Relaxed structures: P212121 BaGeO3(001) on Fm-3m BaS(100)

4 cells of BaGeO3(001) on 5 of BaS(100), with [100] along [011]; the film is strained by −0.9% and −1.7% in the plane and +1.5% along its normal. The learned potential PET-MAD placed the film on the substrate, for up to three pairs of terminations. DFT then relaxed up to 6 Å on each side of the interface, with the rest of the substrate held and the rest of the film rigid, and the same atoms of each slab alone.

The interface (54 Ba, 24 Ge, 72 O and 30 S atoms), relaxed in r2SCAN+rVV10:
180
Lattice="4.517 0 0 0 22.585 0 0 0 50.4" pbc="T T F"
S 0.002 0.002 7.229
Ba 2.262 2.259 7.222
S 0.002 4.519 7.229
Ba 2.262 6.776 7.222
S 0.002 9.036 7.229
Ba 2.262 11.293 7.222
S 0.002 13.553 7.229
Ba 2.262 15.81 7.222
S 0.002 18.07 7.229
Ba 2.262 20.327 7.222
Ba 0.004 0.004 10.363
S 2.26 2.264 10.354
Ba 0.004 4.521 10.363
S 2.26 6.781 10.354
Ba 0.004 9.038 10.363
S 2.26 11.298 10.354
Ba 0.004 13.555 10.363
S 2.26 15.815 10.354
Ba 0.004 18.072 10.363
S 2.26 20.332 10.354
S 0 0 13.571
Ba 2.259 2.259 13.571
S 0 4.517 13.571
Ba 2.259 6.775 13.571
S 0 9.034 13.571
Ba 2.259 11.292 13.571
S 0 13.551 13.571
Ba 2.259 15.809 13.571
S 0 18.068 13.571
Ba 2.259 20.326 13.571
Ba 0 0 16.765
S 2.259 2.259 16.765
Ba 0 4.517 16.765
S 2.259 6.775 16.765
Ba 0 9.034 16.765
S 2.259 11.292 16.765
Ba 0 13.551 16.765
S 2.259 15.809 16.765
Ba 0 18.068 16.765
S 2.259 20.326 16.765
S 0 0.011 19.921
Ba 2.258 2.238 19.911
S 4.515 4.514 19.938
Ba 2.26 20.333 19.944
Ba 2.257 6.746 19.983
S 4.515 9.009 20.005
Ba 2.258 11.29 20.009
S 0 13.545 19.997
Ba 2.26 15.848 19.971
S 0.002 18.092 19.997
Ba 4.515 0.069 23.082
S 2.261 2.196 23.05
Ba 4.51 4.316 23.089
S 2.258 15.933 23.093
S 2.26 20.452 23.075
Ba 4.509 8.869 23.211
Ba 0.003 13.625 23.203
S 2.257 6.605 23.284
S 2.257 11.266 23.262
Ba 0.012 18.28 23.267
O 4.483 3.66 25.766
O 4.492 9.007 25.842
O 4.511 14.415 25.754
O 0.007 0.667 25.91
O 4.502 20.416 25.863
Ba 2.204 16.092 26.145
O 0.004 17.498 26.088
Ba 2.216 21.836 26.074
Ba 2.187 5.107 26.238
Ba 2.167 10.604 26.318
Ge 4.238 2.199 26.626
Ge 4.233 19.035 26.813
O 2.497 2.084 27.141
O 4.488 6.208 27.059
Ge 4.197 7.896 27.112
O 4.481 11.709 27.115
Ge 4.198 13.4 27.091
O 2.485 18.896 27.278
O 2.408 8.001 27.424
O 2.407 13.516 27.384
O 0.235 2.308 28.384
O 0.22 19.292 28.54
O 0.144 14.074 28.703
Ge 1.973 2.609 28.778
O 0.146 8.425 28.776
Ge 1.975 19.584 28.853
O 2.213 21.299 28.875
O 2.204 4.311 28.975
Ge 1.926 14.122 29.007
Ge 1.923 8.432 29.105
O 2.226 15.816 29.098
O 2.241 10.09 29.408
Ba 4.419 5.588 29.77
Ba 4.415 22.516 29.771
Ba 4.443 11.328 29.886
Ba 4.417 16.925 29.875
O 2.273 1.597 30.158
O 2.21 7.208 30.287
O 2.234 13.04 30.301
O 2.294 18.661 30.274
O 0.058 4.443 32.171
O 0.058 10.089 32.171
O 0.058 15.736 32.171
O 0.058 21.382 32.171
Ba 2.398 2.741 32.664
Ba 2.398 8.387 32.664
Ba 2.398 14.033 32.664
Ba 2.398 19.679 32.664
O 0.077 1.536 33.349
O 0.077 7.182 33.349
O 0.077 12.829 33.349
O 0.077 18.475 33.349
Ge 0.368 5.498 33.491
Ge 0.368 11.144 33.491
Ge 0.368 16.79 33.491
Ge 0.368 22.436 33.491
O 2.151 5.401 33.813
O 2.151 11.047 33.813
O 2.151 16.693 33.813
O 2.151 22.339 33.813
O 4.41 4.956 35.145
O 4.41 10.603 35.145
O 4.41 16.249 35.145
O 4.41 21.895 35.145
Ge 2.626 4.86 35.467
Ge 2.626 10.506 35.467
Ge 2.626 16.152 35.467
Ge 2.626 21.799 35.467
O 2.336 3.176 35.609
O 2.336 8.822 35.609
O 2.336 14.468 35.609
O 2.336 20.114 35.609
Ba 0.141 1.971 36.293
Ba 0.141 7.617 36.293
Ba 0.141 13.264 36.293
Ba 0.141 18.91 36.293
O 2.316 0.267 36.787
O 2.316 5.914 36.787
O 2.316 11.56 36.787
O 2.316 17.206 36.787
O 0.002 3.085 38.669
O 0.002 8.731 38.669
O 0.002 14.377 38.669
O 0.002 20.024 38.669
Ba 2.17 4.777 39.17
Ba 2.17 10.423 39.17
Ba 2.17 16.07 39.17
Ba 2.17 21.716 39.17
O 4.484 0.329 39.926
O 4.484 5.975 39.926
O 4.484 11.621 39.926
O 4.484 17.267 39.926
Ge 4.2 2.033 39.991
Ge 4.2 7.679 39.991
Ge 4.2 13.325 39.991
Ge 4.2 18.971 39.991
O 2.421 2.164 40.275
O 2.421 7.81 40.275
O 2.421 13.456 40.275
O 2.421 19.102 40.275
O 0.167 2.596 41.628
O 0.167 8.242 41.628
O 0.167 13.889 41.628
O 0.167 19.535 41.628
Ge 1.96 2.632 41.976
Ge 1.96 8.278 41.976
Ge 1.96 13.925 41.976
Ge 1.96 19.571 41.976
O 2.241 4.32 42.137
O 2.241 9.966 42.137
O 2.241 15.612 42.137
O 2.241 21.259 42.137
Ba 4.437 5.582 42.718
Ba 4.437 11.228 42.718
Ba 4.437 16.874 42.718
Ba 4.437 22.52 42.718
O 2.243 1.417 43.134
O 2.243 7.063 43.134
O 2.243 12.709 43.134
O 2.243 18.355 43.134

The strained slab of P212121 BaGeO3(001) alone (24 Ba, 24 Ge and 72 O atoms), relaxed in r2SCAN+rVV10:
120
Lattice="4.517 0 0 0 22.585 0 0 0 30.72" pbc="T T F"
O 4.478 3.254 6.69
O 4.479 8.899 6.689
O 4.479 14.545 6.688
O 4.478 20.193 6.689
Ba 2.159 4.766 7.135
Ba 2.159 10.412 7.134
Ba 2.159 16.058 7.133
Ba 2.159 21.705 7.134
O 4.474 0.366 7.722
O 4.474 6.012 7.724
O 4.474 11.658 7.721
O 4.474 17.304 7.72
Ge 4.197 2.057 7.868
Ge 4.197 7.703 7.868
Ge 4.197 13.349 7.867
Ge 4.197 18.995 7.867
O 2.403 2.103 8.217
O 2.403 7.749 8.217
O 2.403 13.395 8.216
O 2.403 19.041 8.216
O 0.139 2.544 9.562
O 0.139 8.191 9.562
O 0.14 13.836 9.561
O 0.139 19.481 9.561
Ge 1.917 2.673 9.852
O 2.202 4.376 9.913
Ge 1.917 8.32 9.852
O 2.203 10.023 9.912
Ge 1.917 13.966 9.851
O 2.202 15.668 9.911
Ge 1.917 19.611 9.851
O 2.202 21.314 9.912
Ba 4.405 5.576 10.673
Ba 4.405 11.222 10.672
Ba 4.405 16.868 10.672
Ba 4.405 22.514 10.672
O 2.236 1.616 11.171
O 2.236 7.263 11.171
O 2.236 12.91 11.17
O 2.236 18.555 11.171
O 0.041 4.431 13.053
O 0.041 10.077 13.053
O 0.041 15.723 13.053
O 0.041 21.369 13.053
Ba 2.381 2.728 13.546
Ba 2.381 8.374 13.546
Ba 2.381 14.021 13.546
Ba 2.381 19.667 13.546
O 0.06 1.524 14.23
O 0.06 7.17 14.23
O 0.06 12.816 14.23
O 0.06 18.462 14.23
Ge 0.352 5.485 14.373
Ge 0.352 11.131 14.373
Ge 0.352 16.778 14.373
Ge 0.352 22.424 14.373
O 2.134 5.388 14.694
O 2.134 11.034 14.694
O 2.134 16.68 14.694
O 2.134 22.327 14.694
O 4.394 4.944 16.026
O 4.394 10.59 16.026
O 4.394 16.236 16.026
O 4.394 21.883 16.026
Ge 2.61 4.847 16.349
Ge 2.61 10.494 16.349
Ge 2.61 16.14 16.349
Ge 2.61 21.786 16.349
O 2.32 3.163 16.491
O 2.32 8.81 16.491
O 2.32 14.456 16.491
O 2.32 20.102 16.491
Ba 0.124 1.959 17.175
Ba 0.124 7.605 17.175
Ba 0.124 13.251 17.175
Ba 0.124 18.898 17.175
O 2.3 0.255 17.669
O 2.3 5.901 17.669
O 2.3 11.547 17.669
O 2.3 17.194 17.669
O 4.503 3.072 19.55
O 4.503 8.719 19.55
O 4.503 14.365 19.55
O 4.503 20.011 19.55
Ba 2.153 4.765 20.051
Ba 2.153 10.411 20.051
Ba 2.153 16.057 20.051
Ba 2.153 21.703 20.051
O 4.467 0.316 20.808
O 4.467 5.962 20.808
O 4.467 11.609 20.808
O 4.467 17.255 20.808
Ge 4.183 2.02 20.872
Ge 4.183 7.666 20.872
Ge 4.183 13.313 20.872
Ge 4.183 18.959 20.872
O 2.405 2.151 21.157
O 2.405 7.797 21.157
O 2.405 13.444 21.157
O 2.405 19.09 21.157
O 0.15 2.584 22.51
O 0.15 8.23 22.51
O 0.15 13.876 22.51
O 0.15 19.522 22.51
Ge 1.944 2.62 22.858
Ge 1.944 8.266 22.858
Ge 1.944 13.912 22.858
Ge 1.944 19.558 22.858
O 2.224 4.307 23.019
O 2.224 9.954 23.019
O 2.224 15.6 23.019
O 2.224 21.246 23.019
Ba 4.42 5.569 23.599
Ba 4.42 11.215 23.599
Ba 4.42 16.862 23.599
Ba 4.42 22.508 23.599
O 2.227 1.404 24.015
O 2.227 7.05 24.015
O 2.227 12.697 24.015
O 2.227 18.343 24.015
